Relaxed structures from a DFT study of these cases:
- solid In(C15H22BN6) (C15H22BN6 has SMILES Cc1cc(C)n([BH-](n2nc(C)cc2C)n2nc(C)cc2C)n1); molecular crystal, 4 formula units per primitive cell
- gaseous In(C15H22BN6) (C15H22BN6 has SMILES Cc1cc(C)n([BH-](n2nc(C)cc2C)n2nc(C)cc2C)n1); 4 formula units per primitive cell

They can include metastable forms, forms that only their symmetry keeps from distorting, and reference structures, such as a clean host or a free molecule. Many lattices were held, and may come from another functional.

The crystal (In(C15H22BN6)), relaxed in rev-vdW-DF2 with the lattice free:
{"group": "Pnma", "cell": {"a": 17.234, "b": 13.326, "c": 7.698}, "sites": [["B", "4c", 0.1171, 0.25, 0.5968], ["C", "4c", 0.0207, 0.25, 0.2386], ["C", "4c", 0.1071, 0.25, 0.2529], ["C", "4c", 0.1615, 0.25, 0.119], ["C", "4c", 0.1868, 0.75, 0.6203], ["C", "4c", 0.2344, 0.25, 0.2004], ["C", "8d", 0.0194, 0.07, 0.7535], ["C", "8d", 0.1058, 0.076, 0.7575], ["C", "8d", 0.1592, 0.0069, 0.8223], ["C", "8d", 0.1885, 0.5052, 0.324], ["C", "8d", 0.233, 0.0481, 0.7899], ["H", "4c", 0.0074, 0.75, 0.6336], ["H", "4c", 0.0473, 0.25, 0.5996], ["H", "4c", 0.1417, 0.75, 0.7213], ["H", "4c", 0.1497, 0.25, 0.9803], ["H", "8d", 0, 0.0007, 0.818], ["H", "8d", 0.0003, 0.1837, 0.1659], ["H", "8d", 0.0029, 0.569, 0.381], ["H", "8d", 0.0084, 0.6342, 0.1807], ["H", "8d", 0.1437, 0.5637, 0.3126], ["H", "8d", 0.1459, 0.5643, 0.8847], ["H", "8d", 0.1747, 0.0544, 0.2292], ["H", "8d", 0.1783, 0.6832, 0.5381], ["H", "8d", 0.1853, 0.028, 0.4544], ["In", "4c", 0.1793, 0.75, 0.101], ["N", "4c", 0.1467, 0.25, 0.4063], ["N", "4c", 0.2248, 0.25, 0.3739], ["N", "8d", 0.1467, 0.1547, 0.691], ["N", "8d", 0.2246, 0.1375, 0.7111]]}

A free molecule (1 B, 15 C, 22 H, 1 In and 6 N atoms), relaxed in rev-vdW-DF2:
45
pbc="F F F"
H -3.811 -2.836 0.038
H 4.295 -1.856 0.816
H -0.593 4.706 0.26
H -0.195 0.024 2.004
H -2.085 -1.849 -3.491
H -2.725 -3.38 -2.844
H -3.783 -1.96 -2.964
H 3.079 -1.225 -2.996
H 4.625 -0.945 -2.157
H 3.929 -2.576 -2.205
H -0.035 2.955 -3.35
H 0.612 4.442 -2.614
H -1.142 4.23 -2.782
H -1.477 -1.967 2.842
H -3.227 -2.184 2.591
H -2.534 -0.549 2.722
H 1.34 -1.627 3.112
H 3.106 -1.419 3.199
H 2.035 0.003 3.16
H 0.336 2.283 2.967
H -1.416 2.071 2.799
H -0.713 3.708 2.764
C -2.943 -2.203 -0.129
C 3.35 -1.443 0.475
C -0.445 3.651 0.043
C -2.352 -1.867 -1.361
C 2.938 -1.228 -0.853
C -0.252 3.054 -1.216
C -2.186 -1.557 0.843
C 2.294 -1.016 1.273
C -0.408 2.61 0.966
N -1.297 -1.064 -1.146
N 1.703 -0.701 -0.858
N -0.107 1.728 -1.064
N -1.197 -0.874 0.205
N 1.309 -0.571 0.446
N -0.202 1.457 0.274
In 0.263 -0.033 -2.698
B -0.079 0.01 0.807
C -2.755 -2.284 -2.737
C 3.679 -1.507 -2.12
C -0.201 3.702 -2.561
C -2.362 -1.562 2.326
C 2.184 -1.013 2.762
C -0.557 2.667 2.45
